Relaxed structures: Fm-3m Al(111) on C2/c Cu6Sn5(100)

21 cells of Al(111) on 2 of Cu6Sn5(100), with [32-5] along [011]; the film is strained by −0.2% and −1.0% in the plane and +0.6% along its normal. The learned potential PET-MAD placed the film on the substrate, for up to three pairs of terminations. DFT then relaxed up to 6 Å on each side of the interface, with the rest of the substrate held and the rest of the film rigid, and the same atoms of each slab alone.

The interface (Al126Cu72Sn60), relaxed in r2SCAN+rVV10:
258
Lattice="7.2367 9.8239 0 -7.2367 9.8239 0 0 0 43.2" pbc="T T F"
Sn 2.517 6.07 7.379
Cu -3.957 8.64 7.447
Cu 3.28 8.64 7.447
Sn -2.533 10.989 7.376
Sn 4.704 10.989 7.376
Cu -3.29 13.555 7.446
Cu 3.947 13.555 7.446
Sn 2.517 15.894 7.379
Sn -0.863 4.41 8.089
Sn -6.383 9.327 8.088
Sn 0.853 9.327 8.088
Sn -0.863 14.234 8.089
Cu -0.136 1.897 8.453
Cu 0.128 6.81 8.45
Cu -0.136 11.721 8.453
Cu 0.128 16.634 8.45
Sn -2.406 7.585 9.192
Sn 4.831 7.585 9.192
Sn -4.832 12.499 9.196
Sn 2.405 12.499 9.196
Cu -3.355 5.029 9.524
Cu -3.886 9.939 9.523
Cu 3.351 9.939 9.523
Cu -3.355 14.853 9.524
Sn 1.518 5.736 10.442
Sn -1.519 10.64 10.441
Sn 5.718 10.64 10.441
Sn 1.518 15.56 10.442
Cu 0.048 3.306 10.487
Cu -1.112 5.702 10.538
Cu -0.051 8.218 10.487
Cu -6.126 10.614 10.537
Cu 1.111 10.614 10.537
Cu 0.048 13.13 10.487
Cu -1.112 15.526 10.538
Cu -0.051 18.042 10.487
Cu -3.396 6.352 11.643
Cu 3.841 6.352 11.643
Sn -4.824 8.604 11.65
Sn 2.413 8.604 11.65
Cu -3.842 11.263 11.645
Cu 3.395 11.263 11.645
Sn -2.412 3.691 11.65
Sn -2.412 13.515 11.65
Cu 0.027 4.661 12.589
Cu -0.027 9.573 12.589
Cu 0.027 14.485 12.589
Cu -0.027 19.397 12.589
Sn 1.123 2.227 12.808
Sn -1.123 7.139 12.808
Sn 1.123 12.051 12.808
Sn -1.123 16.963 12.808
Sn 2.495 5.144 13.593
Sn -2.495 10.055 13.593
Sn 4.742 10.055 13.593
Sn 2.495 14.967 13.593
Cu -3.591 7.621 13.812
Cu 3.646 7.621 13.812
Cu -3.646 12.533 13.812
Cu 3.591 12.533 13.812
Sn -1.171 3.627 14.739
Sn -6.066 8.539 14.739
Sn 1.171 8.539 14.739
Sn -1.171 13.451 14.739
Cu -0.179 1.012 14.808
Cu 0.179 5.924 14.808
Cu -0.179 10.836 14.808
Cu 0.179 15.748 14.808
Cu -4.793 6.55 15.906
Sn -2.182 6.55 15.906
Cu 2.443 6.55 15.906
Cu -3.618 9.006 15.906
Cu 3.618 9.006 15.906
Sn -5.054 11.462 15.906
Cu -2.443 11.462 15.906
Sn 2.182 11.462 15.906
Cu 4.794 11.462 15.906
Cu -3.618 13.918 15.906
Cu 3.618 13.918 15.906
Sn -2.182 16.374 15.906
Cu -0.179 2.265 17.004
Cu 0.179 7.176 17.004
Cu -0.179 12.088 17.004
Cu 0.179 17 17.004
Sn 1.171 4.561 17.073
Sn -1.171 9.473 17.073
Sn 6.066 9.473 17.073
Sn 1.171 14.385 17.073
Cu 3.586 10.418 17.943
Cu -3.624 5.488 17.959
Cu 3.654 5.536 18.003
Cu -3.612 10.407 18.003
Sn -4.772 7.988 18.222
Sn 2.453 7.997 18.206
Sn -2.498 12.92 18.199
Sn 4.769 12.897 18.218
Sn -1.138 5.939 18.948
Sn -6.072 10.906 19.005
Sn 1.113 10.87 18.952
Sn -1.113 15.841 19.093
Cu -0.105 13.317 19.236
Cu -0.029 3.545 19.25
Cu 0.052 8.382 19.282
Cu 0.055 18.286 19.271
Sn 4.885 9.422 20.023
Sn 2.337 14.145 20.031
Sn 2.408 4.491 20.12
Cu -3.532 6.712 20.12
Sn -2.348 9.297 20.115
Cu 3.417 11.668 20.124
Cu 3.735 6.903 20.2
Cu -3.693 11.733 20.165
Sn -1.308 2.319 21.276
Cu -1.199 7.131 21.252
Cu 1.236 2.538 21.36
Cu 0.064 14.684 21.377
Sn 1.359 17.072 21.4
Sn 1.39 7.204 21.532
Cu -7.153 9.79 21.51
Sn -1.144 12.079 21.51
Cu -1.259 17.464 21.588
Cu 0.034 4.776 21.81
Sn 1.667 10.356 21.847
Sn -2.707 5.072 22.037
Sn -2.465 15.156 22.034
Sn -4.604 10.204 22.075
Cu 3.681 8.555 22.25
Cu -3.356 7.8 22.376
Cu -0.747 9.265 22.355
Cu -3.712 12.886 22.41
Cu 1.591 13.022 22.387
Cu 3.768 11.799 22.563
Al 0.8 3.285 23.842
Al 5.626 8.896 23.85
Al -1.587 7.52 24.112
Al 0.725 14.611 24.069
Al 0.784 6.05 24.198
Al -6.558 10.317 24.231
Al -4.074 6.193 24.343
Al 5.561 11.725 24.303
Al -1.683 13.116 24.305
Al 0.751 17.353 24.331
Al 3.149 4.675 24.387
Al 3.148 7.445 24.381
Al 0.757 8.927 24.367
Al 3.211 10.21 24.362
Al -1.645 10.365 24.388
Al 0.747 11.761 24.382
Al 3.147 13.233 24.408
Al -1.525 4.687 24.481
Al -4.058 8.929 24.494
Al -4.102 11.696 24.512
Al -1.602 15.996 24.49
Al -0.042 1.915 26.63
Al 4.791 10.309 26.633
Al -0.034 13.176 26.644
Al -0.072 18.752 26.631
Al 2.331 3.311 26.689
Al -0.008 4.707 26.674
Al -2.46 6.142 26.652
Al 2.352 6.122 26.689
Al -4.883 7.518 26.7
Al -0.049 7.513 26.65
Al 4.775 7.544 26.663
Al -2.427 8.921 26.678
Al 2.369 8.913 26.673
Al -4.9 10.325 26.728
Al -0.047 10.333 26.681
Al -2.442 11.747 26.706
Al 2.366 11.734 26.655
Al 4.78 13.127 26.69
Al -2.481 14.528 26.672
Al 2.359 14.558 26.671
Al -0.02 15.942 26.693
Al -0.858 3.313 28.992
Al -3.27 4.716 28.992
Al 1.554 4.716 28.992
Al -0.858 6.12 28.992
Al 3.967 6.12 28.992
Al -3.27 7.523 28.992
Al 1.554 7.523 28.992
Al -5.682 8.927 28.992
Al -0.858 8.927 28.992
Al 3.967 8.927 28.992
Al -3.27 10.33 28.992
Al 1.554 10.33 28.992
Al 6.379 10.33 28.992
Al -5.682 11.733 28.992
Al -0.858 11.733 28.992
Al 3.967 11.733 28.992
Al -3.27 13.137 28.992
Al 1.555 13.137 28.992
Al -0.858 14.54 28.992
Al 1.555 15.943 28.992
Al -0.858 17.347 28.992
Al 0.75 3.313 31.303
Al -1.662 4.716 31.303
Al 3.163 4.716 31.303
Al -4.074 6.12 31.303
Al 0.75 6.12 31.303
Al -1.662 7.523 31.303
Al 3.163 7.523 31.303
Al -4.074 8.927 31.303
Al 0.75 8.927 31.303
Al 5.575 8.926 31.303
Al -6.486 10.33 31.303
Al -1.662 10.33 31.303
Al 3.163 10.33 31.303
Al -4.074 11.733 31.303
Al 0.75 11.733 31.303
Al 5.575 11.733 31.303
Al -1.662 13.137 31.303
Al 3.163 13.137 31.303
Al 0.75 14.54 31.303
Al -1.662 15.943 31.303
Al 0.75 17.347 31.303
Al -0.043 1.905 33.609
Al 2.369 3.308 33.609
Al -0.043 4.712 33.609
Al -2.456 6.115 33.609
Al 2.369 6.115 33.609
Al -4.868 7.519 33.609
Al -0.043 7.519 33.609
Al 4.781 7.519 33.609
Al -2.456 8.922 33.609
Al 2.369 8.922 33.609
Al -4.868 10.325 33.609
Al -0.043 10.325 33.609
Al 4.781 10.325 33.609
Al -2.456 11.729 33.609
Al 2.369 11.729 33.609
Al -0.043 13.132 33.609
Al 4.781 13.132 33.609
Al -2.456 14.536 33.609
Al 2.369 14.536 33.609
Al -0.043 15.939 33.609
Al -0.043 18.746 33.609
Al -0.843 3.302 35.936
Al -3.255 4.706 35.936
Al 1.57 4.706 35.936
Al -0.843 6.109 35.936
Al 3.982 6.109 35.936
Al -3.255 7.513 35.936
Al 1.57 7.513 35.936
Al -5.667 8.916 35.936
Al -0.843 8.916 35.936
Al 3.982 8.916 35.936
Al -3.255 10.319 35.936
Al 1.57 10.319 35.936
Al 6.394 10.319 35.936
Al -5.667 11.723 35.936
Al -0.843 11.723 35.936
Al 3.982 11.723 35.936
Al -3.255 13.126 35.936
Al 1.57 13.126 35.936
Al -0.843 14.53 35.936
Al 1.57 15.933 35.936
Al -0.843 17.337 35.936

The strained slab of Fm-3m Al(111) alone (Al126), relaxed in r2SCAN+rVV10:
126
Lattice="7.2367 9.8239 0 -7.2367 9.8239 0 0 0 25.6" pbc="T T F"
Al 0.758 3.326 6.964
Al -1.655 4.729 6.964
Al 3.17 4.729 6.964
Al -4.067 6.133 6.964
Al 0.757 6.133 6.964
Al -1.655 7.536 6.964
Al 3.17 7.536 6.964
Al -4.067 8.94 6.964
Al 0.757 8.94 6.964
Al 5.582 8.94 6.964
Al -6.479 10.343 6.964
Al -1.655 10.343 6.964
Al 3.17 10.343 6.964
Al -4.067 11.746 6.964
Al 0.758 11.746 6.964
Al 5.582 11.746 6.964
Al -1.655 13.15 6.964
Al 3.17 13.15 6.964
Al 0.757 14.553 6.964
Al -1.655 15.957 6.964
Al 0.757 17.36 6.964
Al -0.054 1.923 9.333
Al 2.358 3.326 9.333
Al -0.054 4.729 9.333
Al -2.467 6.133 9.333
Al 2.358 6.133 9.333
Al -4.879 7.536 9.333
Al -0.054 7.536 9.333
Al 4.77 7.536 9.333
Al -2.467 8.94 9.333
Al 2.358 8.94 9.333
Al -4.879 10.343 9.333
Al -0.054 10.343 9.333
Al 4.77 10.343 9.333
Al -2.467 11.746 9.333
Al 2.358 11.746 9.333
Al -0.054 13.15 9.333
Al 4.77 13.15 9.333
Al -2.467 14.553 9.333
Al 2.358 14.553 9.333
Al -0.054 15.957 9.333
Al -0.054 18.764 9.333
Al -0.854 3.325 11.644
Al -3.266 4.729 11.644
Al 1.559 4.729 11.644
Al -0.854 6.132 11.644
Al 3.971 6.132 11.644
Al -3.266 7.535 11.644
Al 1.559 7.535 11.644
Al -5.678 8.939 11.644
Al -0.854 8.939 11.644
Al 3.971 8.939 11.644
Al -3.266 10.342 11.644
Al 1.559 10.342 11.644
Al 6.383 10.342 11.644
Al -5.678 11.746 11.644
Al -0.854 11.746 11.644
Al 3.971 11.746 11.644
Al -3.266 13.149 11.644
Al 1.559 13.149 11.644
Al -0.854 14.553 11.644
Al 1.559 15.956 11.644
Al -0.854 17.359 11.644
Al 0.754 3.325 13.955
Al -1.658 4.729 13.955
Al 3.167 4.729 13.955
Al -4.07 6.132 13.955
Al 0.755 6.132 13.955
Al -1.658 7.535 13.955
Al 3.167 7.535 13.955
Al -4.07 8.939 13.955
Al 0.754 8.939 13.955
Al 5.579 8.939 13.955
Al -6.482 10.342 13.955
Al -1.658 10.342 13.955
Al 3.167 10.342 13.955
Al -4.07 11.746 13.955
Al 0.754 11.746 13.955
Al 5.579 11.746 13.955
Al -1.658 13.149 13.955
Al 3.167 13.149 13.955
Al 0.755 14.553 13.955
Al -1.658 15.956 13.955
Al 0.755 17.359 13.955
Al -0.039 1.917 16.262
Al 2.373 3.321 16.262
Al -0.039 4.724 16.262
Al -2.452 6.128 16.262
Al 2.373 6.128 16.262
Al -4.864 7.531 16.262
Al -0.039 7.531 16.262
Al 4.785 7.531 16.262
Al -2.452 8.934 16.262
Al 2.373 8.934 16.262
Al -4.864 10.338 16.262
Al -0.039 10.338 16.262
Al 4.785 10.338 16.262
Al -2.452 11.741 16.262
Al 2.373 11.741 16.262
Al -0.039 13.145 16.262
Al 4.785 13.145 16.262
Al -2.451 14.548 16.262
Al 2.373 14.548 16.262
Al -0.039 15.951 16.262
Al -0.039 18.758 16.262
Al -0.839 3.315 18.588
Al -3.251 4.718 18.588
Al 1.574 4.718 18.588
Al -0.839 6.122 18.588
Al 3.986 6.122 18.588
Al -3.251 7.525 18.588
Al 1.574 7.525 18.588
Al -5.663 8.928 18.588
Al -0.838 8.928 18.588
Al 3.986 8.928 18.588
Al -3.251 10.332 18.588
Al 1.574 10.332 18.588
Al 6.398 10.332 18.588
Al -5.663 11.735 18.588
Al -0.839 11.735 18.588
Al 3.986 11.735 18.588
Al -3.251 13.139 18.588
Al 1.574 13.139 18.588
Al -0.839 14.542 18.588
Al 1.574 15.945 18.588
Al -0.839 17.349 18.588

The interface (Al126Cu72Sn60), relaxed in r2SCAN+rVV10:
258
Lattice="7.2367 9.8239 0 -7.2367 9.8239 0 0 0 43.2" pbc="T T F"
Sn 1.001 6.79 7.248
Sn 1.001 16.613 7.248
Sn -1.001 1.879 7.252
Sn -1.001 11.703 7.252
Cu 0.126 4.213 7.576
Cu -0.126 9.12 7.578
Cu 0.126 14.037 7.576
Cu -0.126 18.944 7.578
Sn -2.273 4.848 8.348
Sn -4.966 9.757 8.347
Sn 2.27 9.757 8.347
Sn -2.273 14.672 8.348
Cu 2.394 4.956 8.521
Cu -3.759 7.271 8.526
Cu 3.477 7.271 8.526
Cu -2.396 9.868 8.521
Cu 4.841 9.868 8.521
Cu -3.476 12.185 8.524
Cu 3.761 12.185 8.524
Cu 2.394 14.78 8.521
Sn 1.247 2.819 9.518
Sn -1.248 7.73 9.517
Sn 1.247 12.643 9.518
Sn -1.248 17.554 9.517
Cu -0.14 0.613 9.638
Cu 0.14 5.525 9.638
Cu -0.14 10.437 9.638
Cu 0.14 15.349 9.638
Cu -3.631 8.762 10.558
Cu 3.606 8.762 10.558
Cu -3.608 13.674 10.557
Cu 3.629 13.674 10.557
Sn 2.434 6.328 10.819
Sn -2.431 11.241 10.819
Sn 4.806 11.241 10.819
Sn 2.433 16.152 10.819
Sn -1.149 4.31 11.532
Sn -6.086 9.222 11.532
Sn 1.151 9.222 11.532
Sn -1.149 14.134 11.532
Cu 0.021 1.913 11.786
Cu -0.021 6.828 11.784
Cu 0.021 11.737 11.786
Cu -0.021 16.652 11.784
Sn -2.448 7.721 12.696
Sn 4.789 7.721 12.696
Sn -4.789 12.633 12.696
Sn 2.448 12.633 12.696
Cu -3.44 5.106 12.765
Cu -3.797 10.018 12.765
Cu 3.44 10.018 12.765
Cu -3.44 14.93 12.765
Cu 0 3.276 13.863
Cu -1.175 5.732 13.863
Sn 1.436 5.732 13.863
Cu 0 8.188 13.863
Cu -6.062 10.644 13.863
Sn -1.436 10.644 13.863
Cu 1.175 10.644 13.863
Sn 5.801 10.644 13.863
Cu 0 13.1 13.863
Cu -1.175 15.556 13.863
Sn 1.436 15.556 13.863
Cu 0 18.012 13.863
Sn -2.448 3.743 15.03
Cu -3.44 6.359 14.961
Cu 3.797 6.359 14.961
Sn -4.789 8.655 15.03
Sn 2.448 8.655 15.03
Cu -3.797 11.271 14.961
Cu 3.44 11.271 14.961
Sn -2.448 13.567 15.03
Cu 0.027 4.661 15.956
Cu -0.027 9.573 15.956
Cu 0.027 14.485 15.956
Cu -0.027 19.397 15.956
Sn 1.123 2.227 16.175
Sn -1.123 7.139 16.175
Sn 1.123 12.051 16.175
Sn -1.123 16.963 16.175
Sn 2.495 5.144 16.961
Sn -2.495 10.055 16.961
Sn 4.742 10.055 16.961
Sn 2.495 14.967 16.961
Cu -3.591 7.621 17.18
Cu 3.646 7.621 17.18
Cu -3.646 12.533 17.18
Cu 3.591 12.533 17.18
Sn -1.185 3.662 18.116
Sn -6.046 8.581 18.108
Sn 1.204 8.56 18.1
Cu -0.208 10.836 18.14
Sn -1.19 13.505 18.099
Cu -0.22 1.02 18.16
Cu 0.205 5.929 18.157
Cu 0.2 15.766 18.179
Sn -2.18 6.542 19.205
Sn -5.063 11.43 19.196
Sn 2.183 11.418 19.186
Cu -2.461 11.497 19.247
Cu 2.458 6.516 19.274
Cu -4.772 6.572 19.268
Cu 3.643 8.941 19.281
Cu -3.648 9.039 19.327
Cu 4.767 11.457 19.264
Cu -3.642 13.859 19.3
Cu 3.622 13.901 19.281
Sn -2.183 16.36 19.265
Cu -0.201 12.162 20.235
Cu -0.26 2.334 20.283
Cu 0.238 7.271 20.272
Cu 0.271 17.138 20.293
Sn -1.251 9.492 20.382
Sn 1.162 4.579 20.485
Sn 6.037 9.52 20.519
Sn 1.2 14.403 20.46
Cu -3.651 5.445 21.382
Cu 3.626 5.361 21.416
Cu 3.614 10.274 21.354
Sn 2.554 7.834 21.7
Sn -4.605 7.906 21.7
Sn 4.504 12.731 21.707
Sn -2.496 12.768 21.703
Sn 1.158 10.759 22.046
Sn -1.174 5.988 22.105
Sn -5.838 11.136 22.11
Sn -1.061 15.834 22.111
Cu -3.169 10.143 22.25
Cu -0.27 3.451 22.531
Cu -0.146 8.445 22.516
Cu 0.056 13.215 22.539
Cu 0.204 18.447 22.528
Al -3.715 6.031 23.959
Al 3.528 10.351 23.987
Al -3.771 14.508 23.95
Al -1.31 10.202 24.2
Al -3.742 11.603 24.307
Al -1.295 1.873 24.355
Al 3.486 7.485 24.413
Al -3.711 8.799 24.412
Al 5.82 8.867 24.392
Al 1.098 14.524 24.397
Al 1.179 3.231 24.49
Al 1.134 6.038 24.517
Al -1.309 7.441 24.538
Al 1.154 8.892 24.53
Al -1.409 13.063 24.519
Al 3.513 13.123 24.456
Al 1.105 17.196 24.467
Al -1.279 4.621 24.567
Al -6.213 10.109 24.601
Al 1.071 11.792 24.559
Al -1.455 15.86 24.733
Al -2.145 11.62 26.736
Al 0.286 1.836 26.777
Al -2.126 3.221 26.779
Al 0.307 4.642 26.817
Al -2.14 6.044 26.809
Al 2.739 6.035 26.772
Al -4.525 7.424 26.763
Al 0.298 7.443 26.819
Al 5.095 7.482 26.842
Al -2.126 8.869 26.751
Al 2.726 8.876 26.784
Al -4.526 10.246 26.782
Al 0.268 10.255 26.759
Al 5.1 10.271 26.755
Al 2.722 11.645 26.784
Al -4.516 13.054 26.769
Al 0.277 13.076 26.825
Al 2.71 14.473 26.765
Al 0.291 15.856 26.819
Al 0.262 18.646 26.833
Al -2.154 14.428 26.854
Al -0.516 3.235 29.114
Al -2.928 4.638 29.114
Al 1.897 4.638 29.114
Al -0.516 6.041 29.114
Al 4.309 6.041 29.114
Al -2.928 7.445 29.114
Al 1.897 7.445 29.114
Al -5.34 8.848 29.114
Al -0.516 8.848 29.114
Al 4.309 8.848 29.114
Al -2.928 10.252 29.114
Al 1.897 10.252 29.114
Al 6.721 10.252 29.114
Al -5.34 11.655 29.114
Al -0.516 11.655 29.114
Al 4.309 11.655 29.114
Al -2.928 13.058 29.114
Al 1.897 13.059 29.114
Al -0.516 14.462 29.114
Al 1.897 15.865 29.114
Al -0.516 17.269 29.114
Al -1.32 1.831 31.425
Al 1.093 3.235 31.425
Al -1.32 4.638 31.425
Al -3.732 6.041 31.425
Al 1.093 6.041 31.425
Al -1.32 7.445 31.425
Al 3.505 7.445 31.425
Al -3.732 8.848 31.425
Al 1.093 8.848 31.425
Al 5.917 8.848 31.425
Al -6.144 10.252 31.425
Al -1.32 10.252 31.425
Al 3.505 10.252 31.425
Al -3.732 11.655 31.425
Al 1.093 11.655 31.425
Al -1.32 13.058 31.425
Al 3.505 13.058 31.425
Al -3.732 14.462 31.425
Al 1.093 14.462 31.425
Al -1.32 15.865 31.425
Al 1.092 17.269 31.425
Al 0.299 1.827 33.731
Al -2.114 3.23 33.731
Al 0.299 4.634 33.731
Al -2.114 6.037 33.731
Al 2.711 6.037 33.731
Al -4.526 7.44 33.731
Al 0.299 7.44 33.731
Al 5.123 7.44 33.731
Al -2.114 8.844 33.731
Al 2.711 8.844 33.731
Al -4.526 10.247 33.731
Al 0.299 10.247 33.731
Al 5.123 10.247 33.731
Al -2.114 11.651 33.731
Al 2.711 11.651 33.731
Al -4.526 13.054 33.731
Al 0.299 13.054 33.731
Al -2.113 14.457 33.731
Al 2.711 14.457 33.731
Al 0.299 15.861 33.731
Al 0.299 18.668 33.731
Al -0.501 3.224 36.058
Al -2.913 4.628 36.058
Al 1.912 4.628 36.058
Al -0.501 6.031 36.058
Al 4.324 6.031 36.058
Al -2.913 7.434 36.058
Al 1.912 7.434 36.058
Al -5.325 8.838 36.058
Al -0.5 8.838 36.058
Al 4.324 8.838 36.058
Al -2.913 10.241 36.058
Al 1.912 10.241 36.058
Al 6.736 10.241 36.058
Al -5.325 11.645 36.058
Al -0.501 11.645 36.058
Al 4.324 11.645 36.058
Al -2.913 13.048 36.058
Al 1.912 13.048 36.058
Al -0.5 14.451 36.058
Al 1.912 15.855 36.058
Al -0.5 17.258 36.058

The interface (Al126Cu72Sn60), relaxed in r2SCAN+rVV10:
258
Lattice="7.2367 9.8239 0 -7.2367 9.8239 0 0 0 43.2" pbc="T T F"
Sn -0.946 4.274 7.229
Sn -6.302 9.192 7.225
Sn 0.934 9.192 7.225
Sn -0.946 14.098 7.229
Cu 0.19 1.898 7.535
Cu -0.193 6.812 7.531
Cu 0.19 11.722 7.535
Cu -0.193 16.636 7.531
Sn -2.651 7.64 8.184
Sn 4.585 7.64 8.184
Sn -4.587 12.548 8.184
Sn 2.65 12.548 8.184
Cu -3.294 4.985 8.467
Cu -3.944 9.895 8.469
Cu 3.293 9.895 8.469
Cu -3.294 14.809 8.467
Sn 1.47 5.638 9.234
Sn -1.472 10.548 9.24
Sn 5.764 10.548 9.24
Sn 1.47 15.462 9.234
Cu 0.103 3.275 9.566
Cu -1.171 5.744 9.597
Cu -0.104 8.185 9.567
Cu -6.068 10.653 9.598
Cu 1.169 10.653 9.598
Cu 0.103 13.099 9.566
Cu -1.171 15.568 9.597
Cu -0.104 18.009 9.567
Sn -2.375 3.676 10.642
Cu -3.477 6.348 10.579
Cu 3.76 6.348 10.579
Sn -4.86 8.586 10.641
Sn 2.376 8.586 10.641
Cu -3.762 11.263 10.579
Cu 3.475 11.263 10.579
Sn -2.375 13.5 10.642
Cu 0.068 4.696 11.599
Cu -0.068 9.605 11.601
Cu 0.068 14.52 11.599
Cu -0.068 19.429 11.601
Sn 1.151 2.243 11.815
Sn -1.15 7.153 11.816
Sn 1.151 12.067 11.815
Sn -1.15 16.977 11.816
Sn 2.495 5.144 12.578
Sn -2.495 10.055 12.578
Sn 4.742 10.055 12.578
Sn 2.495 14.967 12.578
Cu -3.591 7.621 12.797
Cu 3.646 7.621 12.797
Cu -3.646 12.533 12.797
Cu 3.591 12.533 12.797
Sn -1.171 3.627 13.723
Sn -6.066 8.539 13.723
Sn 1.171 8.539 13.723
Sn -1.171 13.451 13.723
Cu -0.179 1.012 13.792
Cu 0.179 5.924 13.792
Cu -0.179 10.836 13.792
Cu 0.179 15.748 13.792
Cu -4.793 6.55 14.891
Sn -2.182 6.55 14.891
Cu 2.443 6.55 14.891
Cu -3.618 9.006 14.891
Cu 3.618 9.006 14.891
Sn -5.054 11.462 14.891
Cu -2.443 11.462 14.891
Sn 2.182 11.462 14.891
Cu 4.794 11.462 14.891
Cu -3.618 13.918 14.891
Cu 3.618 13.918 14.891
Sn -2.182 16.374 14.891
Cu -0.179 2.265 15.989
Cu 0.179 7.176 15.989
Cu -0.179 12.088 15.989
Cu 0.179 17 15.989
Sn 1.171 4.561 16.058
Sn -1.171 9.473 16.058
Sn 6.066 9.473 16.058
Sn 1.171 14.385 16.058
Cu -3.591 5.479 16.984
Cu 3.646 5.479 16.984
Cu -3.646 10.391 16.984
Cu 3.591 10.391 16.984
Sn -4.742 7.957 17.203
Sn 2.495 7.957 17.203
Sn -2.495 12.869 17.203
Sn 4.742 12.869 17.203
Sn -6.078 10.893 17.945
Sn 1.153 10.887 17.943
Sn -1.16 5.956 17.952
Sn -1.165 15.852 17.966
Cu -0.059 3.53 18.196
Cu 0.041 8.434 18.22
Cu -0.037 13.398 18.211
Cu 0.057 18.283 18.226
Sn 2.424 4.424 19.047
Sn -2.414 9.371 19.108
Sn 4.794 9.351 19.075
Sn 2.408 14.3 19.115
Cu 3.759 6.717 19.244
Cu -3.505 6.768 19.225
Cu 3.479 11.642 19.2
Cu -3.792 11.681 19.183
Cu 1.193 2.433 20.217
Cu -1.236 7.197 20.218
Cu 0.059 9.95 20.215
Cu -7.072 9.956 20.23
Cu 1.19 12.203 20.195
Cu -0.094 14.953 20.202
Cu -0.062 4.935 20.258
Sn -1.47 12.379 20.272
Cu -1.213 17.248 20.276
Sn -1.427 2.515 20.406
Sn 1.399 7.412 20.356
Sn 1.445 17.33 20.462
Cu 3.431 12.893 21.348
Cu -3.426 8.08 21.407
Cu 3.702 7.962 21.483
Sn -4.402 10.549 21.641
Sn -2.632 5.388 21.652
Sn 2.465 10.363 21.682
Sn -2.516 15.274 21.671
Sn 1.739 4.119 22.168
Sn 5.84 9.348 22.212
Sn 1.087 13.834 22.22
Sn -1.031 8.745 22.27
Cu -0.191 11.312 22.438
Cu -0.093 16.365 22.407
Cu 0.386 1.549 22.46
Cu -0.105 6.101 22.474
Cu -2.707 12.627 22.549
Al 3.767 12.755 23.927
Al 3.767 7.091 24.103
Al -3.448 8.519 24.085
Al -1.053 4.349 24.305
Al 1.424 16.933 24.326
Al -5.885 9.882 24.37
Al 3.796 9.891 24.404
Al 1.428 11.296 24.424
Al -0.984 12.735 24.4
Al -3.432 5.741 24.457
Al 1.382 5.745 24.505
Al 1.42 8.491 24.503
Al -3.468 11.284 24.47
Al 6.09 11.353 24.453
Al -3.473 14.095 24.459
Al -1.048 15.467 24.501
Al 1.291 2.806 24.572
Al -1.038 7.124 24.592
Al -1.014 10.005 24.637
Al -1.009 18.182 24.654
Al 1.479 14.156 24.787
Al 0.551 1.468 26.822
Al -1.837 2.907 26.784
Al 0.564 4.308 26.782
Al -1.833 5.689 26.788
Al 2.983 5.713 26.796
Al -4.241 7.122 26.771
Al 0.574 7.127 26.828
Al -1.862 8.526 26.832
Al 3.016 8.506 26.787
Al -4.263 9.896 26.775
Al 0.608 9.918 26.833
Al 5.396 9.91 26.798
Al -1.863 11.344 26.82
Al 3.014 11.342 26.756
Al -4.261 12.722 26.807
Al 0.561 12.686 26.828
Al -1.856 14.112 26.805
Al 0.568 15.564 26.848
Al -1.87 16.896 26.819
Al 0.591 18.323 26.81
Al 3.049 14.115 26.885
Al -0.234 2.896 29.131
Al -2.646 4.3 29.131
Al 2.179 4.3 29.131
Al -0.233 5.703 29.131
Al -2.646 7.107 29.131
Al 2.179 7.107 29.131
Al -5.058 8.51 29.131
Al -0.234 8.51 29.131
Al 4.591 8.51 29.131
Al -2.646 9.914 29.131
Al 2.179 9.914 29.131
Al 7.003 9.914 29.131
Al -5.058 11.317 29.131
Al -0.234 11.317 29.131
Al 4.591 11.317 29.131
Al -2.646 12.72 29.131
Al 2.179 12.72 29.131
Al -0.234 14.124 29.131
Al -2.646 15.527 29.131
Al 2.179 15.527 29.131
Al -0.233 16.931 29.131
Al -1.038 1.493 31.442
Al 1.375 2.896 31.442
Al -1.038 4.3 31.442
Al -3.45 5.703 31.442
Al 1.375 5.703 31.442
Al -1.038 7.107 31.442
Al 3.787 7.107 31.442
Al -3.45 8.51 31.442
Al 1.375 8.51 31.442
Al 6.199 8.51 31.442
Al -5.862 9.914 31.442
Al -1.038 9.914 31.442
Al 3.787 9.914 31.442
Al -3.45 11.317 31.442
Al 1.375 11.317 31.442
Al -1.037 12.72 31.442
Al 3.787 12.72 31.442
Al -3.45 14.124 31.442
Al 1.375 14.124 31.442
Al -1.038 15.527 31.442
Al 1.375 16.931 31.442
Al 0.581 1.489 33.748
Al -1.831 2.892 33.748
Al 0.581 4.295 33.748
Al -1.831 5.699 33.748
Al 2.993 5.699 33.748
Al -4.244 7.102 33.748
Al 0.581 7.102 33.748
Al -1.831 8.506 33.748
Al 2.993 8.506 33.748
Al -4.244 9.909 33.748
Al 0.581 9.909 33.748
Al 5.405 9.909 33.748
Al -1.831 11.312 33.748
Al 2.993 11.312 33.748
Al -4.244 12.716 33.748
Al 0.581 12.716 33.748
Al -1.831 14.119 33.748
Al 2.993 14.119 33.748
Al 0.581 15.523 33.748
Al -1.831 16.926 33.748
Al 0.581 18.33 33.748
Al -0.218 2.886 36.075
Al -2.631 4.289 36.075
Al 2.194 4.289 36.075
Al -0.218 5.693 36.075
Al -2.631 7.096 36.075
Al 2.194 7.096 36.075
Al -5.043 8.5 36.075
Al -0.218 8.5 36.075
Al 4.606 8.5 36.075
Al -2.631 9.903 36.075
Al 2.194 9.903 36.075
Al 7.018 9.903 36.075
Al -5.043 11.306 36.075
Al -0.218 11.306 36.075
Al 4.606 11.306 36.075
Al -2.631 12.71 36.075
Al 2.194 12.71 36.075
Al -0.218 14.113 36.075
Al -2.631 15.517 36.075
Al 2.194 15.517 36.075
Al -0.218 16.92 36.075
